Relaxed point defects in Li3AlTe3 (C2221)

Each is one defect in a periodic cell, named by the atoms that it adds and removes. Nearby atoms may have rearranged, and its site needn't be the most stable one. Unless it was free, the lattice is the bulk crystal's, which may come from another functional.

Sb in place of one Te atom (Al8Li24SbTe23, charge +1), loosely relaxed in r2SCAN+rVV10:
56
Lattice="3.2031 9.3224 6.2545 3.2031 -9.3224 6.2545 12.8123 0 0" pbc="T T T"
Li 3.089 -1.432 1.503
Li 9.634 -1.434 1.54
Al 6.46 1.589 1.481
Al 12.753 1.474 1.59
Te 7.907 0.024 3.037
Te 11.193 2.993 3.038
Te 4.878 3.077 2.974
Te 14.302 0.018 3.128
Te 4.779 -2.963 3.243
Te 11.236 -3.018 3.25
Li 12.84 -4.739 4.644
Al 6.417 -1.421 4.627
Li 6.365 -4.85 4.65
Li 3.169 -4.767 4.677
Al 12.801 -1.462 4.707
Li 9.567 1.443 4.71
Li 3.146 1.536 4.66
Li 3.224 4.547 4.691
Li 9.604 4.542 4.671
Li 12.758 4.478 4.73
Li 6.447 4.568 4.702
Li 9.669 -4.767 4.752
Te 7.924 -3.057 6.033
Te 14.385 -3.032 6.08
Te 4.893 0.069 6.143
Te 4.754 6.303 6.102
Te 11.159 6.296 6.14
Te 11.302 -0.01 6.292
Te 11.304 -6.191 6.408
Te 4.683 -6.208 6.472
Te 8.032 3.031 6.474
Te 14.273 3.033 6.512
Li 16.238 -1.62 7.615
Li 9.367 5.045 7.674
Li 6.411 -4.516 7.832
Li 9.64 -4.531 7.795
Li 12.86 -4.515 7.835
Li 9.617 -1.537 7.77
Al 6.371 1.461 7.794
Li 6.343 4.753 7.815
Li 16.015 4.765 7.826
Li 12.854 4.885 7.798
Li 15.884 -4.564 7.895
Al 12.943 1.243 7.898
Te 4.843 3.02 9.236
Te 14.629 -0.183 9.251
Te 7.819 -0.145 9.269
Te 11.28 -3.034 9.506
Te 17.602 -3.121 9.565
Te 11.389 2.332 9.891
Al 12.949 -1.464 10.781
Al 6.328 -1.507 10.931
Li 15.998 1.5 10.925
Li 8.973 1.245 11.172
Sb 11.442 0.353 12.065
Te 17.685 0.027 12.48
